Relaxed structures: amorphous SiO2/HfO2 with an oxide layer of 50% C and 50% Ga

Each slab has the added oxide between SiO2 below and HfO2 above. Learned potentials melted, quenched and relaxed it. DFT then relaxed only its middle, for up to 12 steps.

A slab (C4Ga4Hf24O110Si24), relaxed in r2SCAN:
166
Lattice="10.5 0 0 0 10.5 0 0 0 30" pbc="T T F"
O 0.493 5.216 5.368
O 2.573 7.153 5.556
O 10.473 7.84 5.811
O 10.097 2.412 5.971
Si 1.056 6.641 5.993
O 5.292 7.533 6.075
O 3.752 9.564 6.108
O 7.954 8.522 6.221
Si 0.107 3.94 6.36
O 7.368 5.939 6.436
Si 3.743 7.962 6.408
O 5.491 1.182 6.574
Si 6.806 7.455 6.691
O 10.063 10.273 6.698
O 2.925 1.389 6.847
Si 9.496 8.738 6.763
Si 4.159 0.345 7
O 8.011 1.134 7.108
Si 9.605 1.288 7.08
O 1.523 3.655 7.064
O 6.892 3.44 7.228
O 9.396 4.462 7.298
Si 6.64 1.864 7.505
Si 7.82 4.749 7.461
O 1.114 6.364 7.585
Si 2.595 2.684 7.737
O 3.295 7.754 7.972
O 3.906 3.559 8.057
O 6.683 7.696 8.303
O 9.544 8.254 8.324
O 5.128 5.672 8.525
O 4.412 10.347 8.536
O 10.08 1.79 8.574
Si 2.109 6.927 8.717
O 7.615 5.301 8.979
O 6.284 1.548 9.071
O 2.072 2.208 9.174
Si 4.027 4.717 9.178
Si 6.416 6.373 9.187
O 2.711 5.626 9.458
O 1.217 7.819 9.739
Si 5.274 0.467 9.77
Si 0.594 2.175 9.782
Si 10.093 8.029 9.827
O 0.374 3.597 10.569
O 4.432 4.113 10.61
O 9.428 6.741 10.589
O 6.104 6.732 10.689
O 6.055 9.842 10.664
O 4.249 1.187 10.792
O 9.692 9.287 10.773
O 0.652 1.03 10.903
Si 0.816 4.028 12.095
Si 4.014 4.258 12.174
Si 9.258 6.432 12.188
O 2.383 4.508 12.254
Si 6.17 6.549 12.279
Si 6.256 9.619 12.28
Si 4.082 1.237 12.404
Si 9.387 9.388 12.375
Si 0.965 1.082 12.486
O 7.386 2.835 12.607
O 10.285 5.212 12.572
O 7.708 6.046 12.6
O 7.842 9.875 12.626
O 5.033 5.448 12.73
O 2.547 0.793 12.796
O 5.92 8.088 12.787
O 4.312 2.798 12.863
O 9.588 7.857 12.945
O 5.228 0.202 12.984
O 0.64 2.628 12.972
O 10.442 10.442 13.074
C 7.253 3.201 13.698
O 7.151 3.569 14.797
O 3.361 5.683 15.334
O 0.567 4.035 15.587
C 10.444 3.088 15.887
O 4.306 8.62 15.871
O 3.94 0.289 15.993
O 9.809 2.162 16.145
O 4.355 3.35 16.105
C 3.624 9.606 16.312
Ga 2.713 4.236 16.356
O 9.987 9.054 16.398
Hf 3.845 6.809 16.814
C 8.962 9.243 16.896
Ga 5.859 3.977 16.995
O 2.597 9.328 17.07
Ga 4.081 1.748 17.169
O 2.275 2.583 17.269
O 5.513 5.859 17.311
O 7.924 9.443 17.388
O 2.184 5.687 17.459
O 5.898 2.113 17.587
O 7.526 4.19 17.803
O 3.49 0.801 18.824
O 3.37 7.46 18.887
O 0.508 4.028 19.133
Hf 6.921 5.74 19.148
Hf 2.122 9.331 19.11
O 0.843 0.483 19.159
O 5.513 4.091 19.223
O 0.82 7.719 19.196
O 6.084 7.763 19.215
Hf 1.94 2.369 19.315
Hf 6.965 2.554 19.297
O 2.97 4.107 19.331
Hf 1.845 5.801 19.429
O 6.311 0.49 19.471
O 8.601 6.752 19.532
Ga 6.97 9.296 19.744
O 8.842 1.969 19.917
O 7.894 4.286 20.308
O 8.709 9.417 20.306
Hf 4.61 0.628 20.645
Hf 4.55 7.568 20.647
Hf 9.906 7.66 20.632
O 3.385 9.39 20.631
Hf 9.998 0.506 20.676
Hf 9.768 3.899 20.651
Hf 4.334 4.111 20.788
O 3.304 2.234 20.903
O 3.226 5.955 20.967
O 5.854 2.381 21.131
O 0.351 5.792 21.08
O 5.807 5.883 21.073
O 0.582 2.292 21.157
O 0.648 9.333 21.192
O 5.813 9.277 21.261
O 4.655 0.576 22.822
O 9.906 0.574 22.818
O 4.655 4.08 22.824
O 9.907 4.075 22.814
O 4.655 7.576 22.825
O 9.904 7.574 22.815
O 1.935 0.573 23.021
O 7.185 0.573 23.008
O 1.937 4.072 23.018
O 7.186 4.073 23.009
O 1.936 7.575 23.02
O 7.182 7.571 23.016
Hf 0.823 2.322 23.303
Hf 6.07 2.322 23.299
Hf 0.823 5.823 23.3
Hf 6.068 5.82 23.307
Hf 0.822 9.322 23.303
Hf 6.07 9.323 23.302
Hf 3.409 0.573 24.409
Hf 8.656 0.571 24.4
Hf 3.408 4.072 24.41
Hf 8.658 4.07 24.399
Hf 3.408 7.573 24.411
Hf 8.659 7.569 24.401
O 2.263 2.323 24.835
O 4.705 2.326 24.776
O 7.512 2.32 24.823
O 9.954 2.325 24.774
O 2.262 5.823 24.83
O 4.705 5.823 24.786
O 7.513 5.819 24.829
O 9.954 5.82 24.771
O 2.264 9.323 24.834
O 4.707 9.325 24.78
O 7.514 9.324 24.823
O 9.955 9.319 24.774

A slab (C4Ga4Hf24O110Si24), relaxed in r2SCAN:
166
Lattice="10.5 0 0 0 10.5 0 0 0 29" pbc="T T F"
O 1.396 0.926 5.033
O 4.021 1.155 5.074
O 2.792 8.955 5.079
O 6.609 2.054 5.228
O 0.823 3.657 5.338
Si 2.76 0.124 5.493
O 9.337 1.757 5.48
O 4.261 6.503 5.53
O 4.731 3.863 5.603
Si 0.438 2.083 5.723
Si 5.057 2.26 5.761
O 1.676 6.366 5.927
Si 2.963 7.455 5.91
O 9.622 5.495 6.139
Si 7.914 2.068 6.233
Si 0.707 5.04 6.277
Si 5.08 5.308 6.328
O 6.716 5.609 6.34
O 8.079 3.522 6.937
Si 8.201 5.135 6.91
O 2.84 0.066 7.112
O 0.707 1.94 7.305
O 7.493 1.018 7.424
O 5.08 1.998 7.373
O 3.342 8.028 7.387
O 5.368 9.921 7.687
O 1.086 4.467 7.789
O 4.499 5.243 7.857
Si 3.788 9.513 7.88
Si 6.01 0.874 8.103
O 8.447 5.785 8.367
Si 0.792 3.009 8.508
O 9.004 8.453 8.828
O 9.776 3.167 9.075
Si 8.617 6.973 9.434
Si 4.205 5.573 9.454
O 3.626 9.652 9.47
O 8.875 0.624 9.562
O 5.973 0.864 9.712
O 1.591 2.281 9.719
O 4.026 7.139 9.819
O 2.798 4.872 9.99
Si 9.236 9.608 9.97
Si 8.992 2.168 10.062
O 7.14 7.123 10.074
O 0.361 9.627 10.221
O 7.523 2.828 10.252
O 5.355 5.064 10.501
Si 4.038 8.554 10.59
O 9.712 6.75 10.651
Si 6.288 1.918 10.888
O 4.905 2.712 11.202
O 8.202 9.18 11.204
Si 1.075 2.066 11.267
O 5.479 8.715 11.345
O 9.944 2.072 11.391
Si 6.979 8.072 11.375
Si 2.277 4.812 11.548
Si 1.354 9.572 11.52
O 2.79 8.809 11.587
O 1.583 0.652 11.918
Si 4.988 4.218 11.861
O 1.344 6.06 11.92
O 1.582 3.411 11.997
Si 0.052 7.015 12.044
O 6.948 1.513 12.302
O 0.478 8.549 12.437
O 3.615 4.852 12.453
O 7.188 7.11 12.683
O 8.464 4.555 12.772
Ga 7.442 3.1 13.09
O 5.908 4.121 13.17
Si 8.206 6.017 13.402
O 9.681 6.689 13.352
O 7.951 9.678 14.072
O 4.788 9.315 14.479
O 8.106 2.274 14.646
O 3.389 2.764 14.896
O 7.84 5.962 14.982
O 3.926 7.297 14.973
C 8.514 9.293 14.987
C 4.799 8.302 15.105
O 9.971 1.284 15.211
C 9.148 2.306 15.332
C 4.458 2.631 15.313
O 5.516 2.5 15.795
O 9.103 8.894 15.932
O 9.405 3.256 16.145
O 5.751 8.062 16.105
Ga 6.892 6.37 16.37
O 1.948 10.017 16.414
Ga 0.682 0.762 16.46
Ga 3.936 6.287 16.472
O 5.431 5.274 16.769
O 0.761 2.19 17.724
O 3.045 5.303 17.732
O 7.46 7.471 17.817
O 3.776 7.693 17.805
O 7.399 2.379 17.928
O 7.586 4.91 17.907
O 10.403 10.348 17.928
O 3.897 2.702 18.032
O 0.396 7.785 18.007
O 7.351 10.037 18.029
Hf 5.793 3.563 18.119
O 0.345 4.794 18.138
Hf 2.146 8.978 18.074
O 4.044 10.2 18.087
Hf 9.147 3.602 18.168
Hf 5.621 8.895 18.227
Hf 9.086 8.812 18.306
Hf 2.089 3.605 18.398
Hf 7.399 0.967 19.48
Hf 3.944 1.101 19.516
Hf 7.398 6.183 19.519
Hf 0.385 6.312 19.498
Hf 3.757 6.306 19.509
Hf 0.398 0.996 19.554
O 9.227 2.143 19.605
O 5.591 7.377 19.59
O 5.686 2.126 19.696
O 5.592 4.82 19.767
O 2.141 7.398 19.781
O 9.091 7.372 19.76
O 2.024 10.101 19.799
O 2.132 2.151 19.859
O 2.183 4.843 20.018
O 9.052 4.838 19.969
O 5.683 10.101 19.983
O 9.103 10.065 19.994
O 0.365 0.728 21.617
O 3.875 0.728 21.62
O 7.365 0.728 21.62
O 0.37 5.979 21.617
O 3.873 5.976 21.619
O 7.367 5.978 21.619
O 0.37 3.448 21.807
O 3.872 3.446 21.809
O 7.374 3.448 21.81
O 0.366 8.699 21.821
O 3.869 8.698 21.818
O 7.364 8.697 21.819
Hf 2.121 4.562 22.095
Hf 5.622 4.564 22.095
Hf 9.121 4.562 22.097
Hf 2.117 9.81 22.102
Hf 5.617 9.815 22.107
Hf 9.114 9.811 22.104
Hf 0.368 1.975 23.201
Hf 3.87 1.976 23.202
Hf 7.37 1.976 23.204
Hf 0.366 7.221 23.207
Hf 3.868 7.222 23.207
Hf 7.364 7.222 23.208
O 2.118 0.676 23.574
O 5.618 0.679 23.583
O 9.115 0.676 23.576
O 2.119 3.118 23.62
O 5.62 3.122 23.622
O 9.122 3.12 23.626
O 2.117 5.922 23.573
O 5.619 5.925 23.577
O 9.118 5.925 23.575
O 2.117 8.365 23.63
O 5.615 8.369 23.636
O 9.114 8.366 23.631

A slab (C4Ga4Hf24O110Si24), relaxed in r2SCAN:
166
Lattice="10.5 0 0 0 10.5 0 0 0 29" pbc="T T F"
O 1.267 0.123 5.044
O 0.49 7.967 5.149
O 6.557 0.323 5.239
O 2.345 2.781 5.216
O 9.202 10.196 5.285
O 3.813 0.568 5.356
O 9.549 5.747 5.537
O 5.148 8.707 5.645
Si 0.176 9.542 5.616
Si 2.338 1.19 5.674
O 1.743 5.409 5.701
O 7.135 4.186 5.862
O 4.388 4.452 5.929
Si 0.481 6.482 5.934
Si 5.132 10.328 5.901
O 7.004 6.656 5.958
Si 2.765 4.144 6.071
Si 8.097 5.47 6.238
Si 7.849 10.387 6.169
Si 6.256 7.944 6.576
Si 5.749 4.013 6.753
O 7.51 8.94 6.84
O 0.181 9.492 7.23
O 1.971 1.234 7.257
O 5.652 2.505 7.307
O 7.8 0.941 7.431
O 5.297 0.058 7.527
O 0.517 6.892 7.508
O 2.685 3.723 7.642
O 8.501 5.274 7.813
O 5.387 7.601 7.907
Si 6.307 1.23 8.078
O 5.978 4.854 8.143
Si 0.326 8.301 8.299
Si 2.272 2.344 8.387
Si 7.43 4.864 8.946
O 1.631 8.644 9.211
O 1.017 2.901 9.332
O 9.528 8.617 9.278
O 3.399 1.756 9.379
Si 5.805 7.139 9.452
O 6.412 1.334 9.648
O 7.901 3.456 9.669
O 7.207 6.267 9.739
O 4.778 6.176 10.317
O 5.977 8.517 10.306
O 8.821 0.706 10.359
Si 7.728 1.941 10.388
Si 9.3 9.602 10.594
Si 1.238 3.547 10.824
O 2.048 4.99 10.796
Si 1.747 9.105 10.772
Si 3.225 1.378 10.96
O 2.824 10.301 11.054
O 0.289 9.652 11.264
O 2.081 2.358 11.545
O 2.193 7.737 11.513
O 8.242 8.815 11.545
O 4.584 1.803 11.712
O 10.407 3.901 11.74
Si 6.651 8.496 11.804
O 7.209 2.25 11.883
Si 5.143 5.828 11.89
Si 2.265 6.179 11.926
O 5.607 4.277 12.246
Si 5.737 2.652 12.448
O 6.228 6.971 12.37
O 3.711 5.965 12.647
O 6.118 9.62 12.816
O 1.083 5.932 13.008
Si 0.209 4.576 13.221
O 8.63 0.717 13.602
O 1.244 3.411 13.768
Ga 6.817 0.261 14.032
O 5.794 1.963 13.972
O 9.654 4.862 14.363
O 0.082 0.862 14.638
C 9.228 1.13 14.636
O 3.046 2.701 14.676
C 2.018 3.423 14.828
O 6.069 6.632 15.255
C 4.95 6.982 15.291
O 3.853 7.327 15.325
Ga 4.674 2.343 15.512
O 8.736 1.702 15.614
O 7.059 10.163 15.685
C 0.458 0.181 15.769
O 1.689 4.09 15.846
O 5.162 4.013 15.911
O 1.694 0.151 15.953
Ga 6.601 4.844 16.42
Hf 10.104 5.172 16.35
O 10.068 10.146 16.457
O 4.313 1.026 16.654
O 8.22 4.134 16.673
O 8.93 6.677 16.773
Hf 8.037 0.09 17.322
Hf 2.975 0.061 17.711
O 1.033 6.08 17.686
O 4.021 8.765 17.825
O 6.906 1.76 17.939
O 10.303 3.929 17.929
O 6.487 5.833 17.947
O 6.718 8.982 17.958
O 3.618 5.326 18.127
O 1.552 8.902 18.063
O 2.103 2.005 18.172
Hf 2.738 7.198 18.317
Hf 7.996 7.433 18.358
O 9.385 1.445 18.502
Hf 8.364 3.191 18.51
Ga 2.906 3.65 18.471
O 9.077 9.216 18.573
O 4.223 0.292 19.384
O 4.449 3.417 19.44
Hf 5.637 1.751 19.548
Hf 0.488 2.062 19.508
Hf 0.224 5.328 19.526
Hf 5.295 5.416 19.524
Hf 0.25 8.811 19.532
Hf 5.389 8.959 19.464
O 9.51 6.929 19.607
O 4.249 7.165 19.748
O 6.877 3.646 19.901
O 1.153 0.168 19.961
O 1.698 3.833 19.955
O 1.562 7.11 20.005
O 6.753 7.204 20.013
O 6.731 0.101 20.074
O 9.563 3.641 20.113
O 0.398 1.91 21.648
O 5.642 5.409 21.639
O 5.645 8.905 21.647
O 5.644 1.915 21.654
O 0.39 5.414 21.652
O 0.391 8.904 21.654
O 2.922 1.908 21.847
O 8.171 1.912 21.842
O 2.916 5.409 21.84
O 2.919 8.907 21.842
O 8.169 5.412 21.851
O 8.17 8.913 21.855
Hf 1.807 0.158 22.133
Hf 7.058 0.162 22.137
Hf 1.806 3.659 22.131
Hf 7.055 3.662 22.132
Hf 1.801 7.159 22.136
Hf 7.057 7.161 22.132
Hf 4.391 1.909 23.236
Hf 9.642 1.911 23.231
Hf 4.392 5.408 23.224
Hf 9.64 5.411 23.239
Hf 4.391 8.906 23.229
Hf 9.643 8.91 23.241
O 0.435 0.161 23.604
O 5.684 0.158 23.605
O 0.435 3.662 23.604
O 5.685 3.666 23.604
O 0.434 7.161 23.614
O 5.683 7.155 23.6
O 3.244 0.157 23.66
O 8.495 0.167 23.666
O 3.244 3.66 23.657
O 8.493 3.659 23.661
O 3.244 7.159 23.656
O 8.492 7.162 23.666

A slab (C4Ga4Hf24O110Si24), relaxed in r2SCAN:
166
Lattice="10.5 0 0 0 10.5 0 0 0 30" pbc="T T F"
O 7.506 3.908 5.342
O 5.923 6.235 5.532
O 10.264 2.8 5.619
Si 8.931 3.667 6.128
Si 6.281 4.722 6.103
O 1.143 0.468 6.25
O 4.933 3.802 6.175
O 3.517 6.931 6.161
O 5.306 8.948 6.174
O 2.437 2.69 6.256
O 9.44 5.187 6.438
Si 5.055 7.336 6.397
O 4.754 1.205 6.467
Si 0.943 2.064 6.535
O 1.452 8.335 6.656
Si 3.985 2.627 6.804
O 1.377 5.684 6.981
Si 4.836 10.209 7.132
Si 2.263 7.018 7.164
Si 1.723 9.815 7.234
O 8.547 2.899 7.511
O 6.855 5.044 7.592
O 3.308 9.922 7.56
Si 10.419 5.594 7.659
O 5.298 7.05 7.984
O 0.447 2.175 8.104
O 3.798 2.827 8.409
O 10.167 6.987 8.436
O 5.816 10.239 8.438
Si 6.586 6.3 8.577
O 7.691 7.498 8.642
Si 9.658 3 8.689
O 2.628 7.058 8.744
O 1.031 9.946 8.656
O 10.247 4.505 8.842
Si 9.073 7.518 9.508
Si 5.968 0.253 9.984
O 5.542 1.831 10.036
Si 4.133 2.642 9.988
O 8.879 2.629 10.038
O 6.531 5.557 9.999
O 9.674 8.882 10.095
Si 0.648 9.55 10.134
Si 2.683 7.269 10.325
O 7.475 0.009 10.571
O 4.079 4.118 10.661
O 8.782 6.619 10.825
O 4.239 7.32 10.818
O 1.778 8.55 10.754
O 0.544 0.455 10.896
O 3.125 1.784 10.987
O 2.086 5.925 11.014
O 5.039 9.974 11.099
Si 7.475 5.794 11.295
Si 8.599 2.961 11.61
Si 3.071 4.864 11.73
O 8.029 4.42 11.906
Si 7.825 0.327 12.155
O 7.528 1.923 12.249
Si 0.081 1.062 12.311
O 10.026 2.585 12.278
O 6.488 6.596 12.287
Si 4.896 6.913 12.273
O 2.145 3.744 12.422
Si 2.609 2.205 12.479
O 9.335 0.087 12.719
Si 5.252 9.688 12.696
O 4.032 5.647 12.784
O 1.498 1.211 13.105
O 6.793 9.987 13.062
O 4.741 8.253 13.157
O 4.296 0.248 13.517
O 3.862 2.386 13.581
C 4.582 1.416 14.059
O 5.412 1.608 14.929
O 2.513 8.505 14.999
O 10.251 2.797 15.517
C 2.434 9.554 15.494
O 6.921 7.173 15.72
O 2.337 0.125 15.94
O 8.874 6.093 15.91
C 8.152 7.138 15.996
O 5.391 9.484 16.211
C 0.276 2.94 16.532
O 8.796 8.199 16.48
O 1.286 5.852 16.702
Hf 5.926 0.722 16.873
O 7.779 0.408 17.011
O 4.322 5.901 17.013
Hf 5.557 7.695 17.26
Hf 10.234 6.738 17.47
O 0.809 3.047 17.561
Ga 2.638 6.722 17.587
O 5.43 2.736 17.708
O 3.735 8.284 17.836
O 1.109 8.193 17.859
Ga 5.284 4.607 18.011
Ga 8.396 9.484 18.025
O 6.293 6.161 18.579
O 6.714 8.827 18.575
O 5.021 0.342 18.68
Ga 3.458 9.813 18.889
O 1.938 0.378 18.954
O 9.934 5.419 18.97
O 9.338 7.977 19.02
O 9.492 0.043 19.117
O 2.344 5.934 19.275
Hf 0.582 9.205 19.603
Hf 1.058 4.231 19.678
Hf 5.378 2.142 19.846
O 5.38 4.127 19.831
O 2.707 3.088 19.905
O 7.31 2 20.046
O 2.59 8.903 20.239
O 0.149 2.541 20.357
O 4.786 7.789 20.577
Hf 6.343 9.042 20.552
Hf 9.074 1.262 20.696
Hf 2.115 1.399 20.731
Hf 5.941 5.94 20.698
Hf 9.32 6.539 20.711
Hf 2.697 7.019 20.928
O 7.475 7.564 20.884
O 0.549 7.675 20.925
O 4.084 0.837 20.966
O 0.49 0.093 21.263
O 0.562 5.183 21.293
O 7.75 5.165 21.257
O 7.677 10.307 21.322
O 4.036 5.52 21.379
O 2.336 1.293 22.922
O 5.837 1.297 22.922
O 9.337 1.292 22.923
O 2.335 6.54 22.906
O 5.833 6.544 22.905
O 9.339 6.541 22.909
O 2.336 4.011 23.107
O 5.838 4.016 23.109
O 9.34 4.011 23.105
O 2.335 9.266 23.113
O 5.838 9.269 23.117
O 9.335 9.265 23.113
Hf 0.588 5.128 23.388
Hf 4.086 5.127 23.387
Hf 7.59 5.127 23.386
Hf 0.586 10.38 23.405
Hf 4.086 10.38 23.404
Hf 7.587 10.381 23.407
Hf 2.337 2.543 24.504
Hf 5.838 2.545 24.504
Hf 9.339 2.545 24.504
Hf 2.335 7.786 24.495
Hf 5.836 7.787 24.495
Hf 9.336 7.789 24.497
O 0.59 1.246 24.881
O 4.088 1.245 24.88
O 7.588 1.248 24.881
O 0.587 3.69 24.923
O 4.086 3.688 24.92
O 7.59 3.69 24.919
O 0.589 6.491 24.865
O 4.085 6.49 24.863
O 7.585 6.493 24.859
O 0.584 8.933 24.926
O 4.084 8.931 24.924
O 7.587 8.933 24.928

A slab (C4Ga4Hf24O110Si24), relaxed in r2SCAN:
166
Lattice="10.5 0 0 0 10.5 0 0 0 30" pbc="T T F"
O 0.204 5.249 5.48
O 2.096 7.242 5.613
O 9.776 2.42 5.734
O 10 7.893 5.835
O 7.37 8.236 5.818
O 7.091 1.838 5.88
O 4.869 7.239 5.949
O 8.949 10.359 5.944
Si 0.604 6.722 6.1
Si 10.411 3.842 6.316
Si 8.625 1.405 6.366
Si 8.78 8.806 6.417
O 4.255 3.054 6.485
Si 3.409 7.758 6.458
O 3.461 9.398 6.482
Si 6.324 7.329 6.67
Si 5.748 2.313 6.768
O 1.421 3.504 6.899
O 7.015 5.874 6.86
O 9.135 4.276 7.229
O 5.224 0.851 7.289
Si 2.862 2.906 7.406
Si 3.783 0.12 7.513
O 2.651 1.291 7.476
O 6.499 3.457 7.64
Si 7.624 4.631 7.684
O 0.657 6.54 7.717
O 3.221 7.095 7.936
O 8.755 1.414 8.009
O 6.136 8.044 8.134
O 8.639 8.682 8.065
Si 1.826 6.92 8.759
O 3.176 3.6 8.865
Si 7.291 8.768 9.024
O 3.758 9.966 8.974
O 7.843 4.937 9.247
O 7.026 10.352 9.272
Si 8.036 1.203 9.463
O 1.695 8.295 9.589
O 0.744 2.925 9.72
O 1.79 5.603 9.747
Si 2.002 4.001 9.948
O 1.453 0.33 9.995
Si 2.531 9.626 10.022
O 7.206 2.513 10.098
O 7.4 7.803 10.322
O 9.372 1.011 10.383
Si 0.432 1.489 10.494
Si 7.291 4.133 10.519
O 6.107 5.278 10.901
Si 6.516 6.845 11.321
O 2.421 3.719 11.485
O 3.199 9.389 11.492
O 5.249 7.793 11.672
O 8.273 4.188 11.817
O 10.441 8.381 12.036
O 0.77 1.713 12.056
Si 4.443 8.969 12.429
O 7.46 6.604 12.616
O 5.239 10.461 12.643
Si 1.735 2.842 12.69
Si 8.122 5.202 13.084
C 9.988 8.595 13.083
O 2.906 2.229 13.597
O 0.805 3.777 13.607
C 5.828 0.452 13.72
O 9.503 5.64 13.76
O 5.687 1.761 13.882
O 4.113 8.463 13.912
O 3.887 5.042 14.058
O 9.531 8.822 14.125
O 7.212 4.466 14.218
Si 0.273 4.99 14.492
O 1.406 6.167 14.518
O 6.491 10.234 14.479
O 8.674 2.043 14.739
Hf 4.004 3.219 14.875
Ga 7.05 2.63 15.033
Si 2.851 5.741 15.099
O 6.006 7.016 15.24
Si 4.672 7.902 15.354
Ga 6.637 5.434 15.782
O 1.734 9.331 15.832
O 0.714 1.627 15.864
O 3.471 6.963 15.933
O 5.699 3.785 16.015
O 2.653 4.388 16.023
O 10.486 4.548 16.032
Ga 9.494 1.163 16.056
O 4.926 9.143 16.345
O 6.498 1.5 16.465
O 3.548 2.235 16.67
O 8.777 10.05 16.652
Hf 6.636 9.996 16.821
O 8.008 5.654 16.921
C 2.138 9.487 16.901
Hf 1.521 2.86 17.055
Hf 9.761 5.588 17.677
O 9.178 2.152 17.776
Hf 5.218 2.323 17.824
O 2.531 9.633 17.989
O 10.323 7.497 18.131
O 7.327 8.529 18.135
Ga 9.127 9.08 18.259
O 6.014 0.472 18.533
O 1.429 1.502 18.498
O 0.795 4.268 18.474
O 6.201 3.805 18.696
C 9.194 1.65 18.955
O 9.277 0.428 19.241
O 4.014 1.789 19.544
O 9.041 5.06 19.54
O 5.193 7.463 19.456
O 2.326 7.42 19.658
O 9.111 2.539 19.958
Hf 7.069 7.747 20.033
Hf 2.188 0.803 20.097
O 9.042 8.384 20.072
Hf 7.324 4.045 20.211
Hf 0.46 7.718 20.32
Hf 0.226 4.019 20.363
Hf 5.461 0.641 20.466
O 3.788 9.932 20.532
Hf 3.83 7.974 20.655
O 6.846 5.871 20.907
O 1.209 9.523 20.871
O 6.532 2.32 20.96
O 1.387 2.458 20.953
O 0.866 5.817 20.967
O 6.468 9.401 20.953
O 5.135 0.655 22.578
O 10.387 0.656 22.577
O 5.135 4.155 22.58
O 10.386 4.154 22.574
O 5.136 7.654 22.576
O 10.385 7.661 22.576
O 2.415 0.659 22.771
O 7.665 0.653 22.777
O 2.414 4.158 22.773
O 7.662 4.152 22.773
O 2.413 7.66 22.768
O 7.664 7.656 22.775
Hf 1.3 2.408 23.059
Hf 6.549 2.402 23.063
Hf 1.3 5.91 23.057
Hf 6.55 5.904 23.061
Hf 1.297 9.409 23.057
Hf 6.549 9.405 23.062
Hf 3.883 0.656 24.163
Hf 9.137 0.654 24.165
Hf 3.886 4.157 24.164
Hf 9.137 4.153 24.16
Hf 3.883 7.658 24.16
Hf 9.136 7.657 24.163
O 5.18 2.405 24.536
O 10.431 2.408 24.533
O 5.182 5.909 24.536
O 10.432 5.909 24.53
O 5.174 9.405 24.53
O 10.428 9.409 24.532
O 2.738 2.409 24.588
O 7.99 2.405 24.59
O 2.74 5.91 24.584
O 7.992 5.904 24.585
O 2.733 9.409 24.587
O 7.985 9.405 24.595
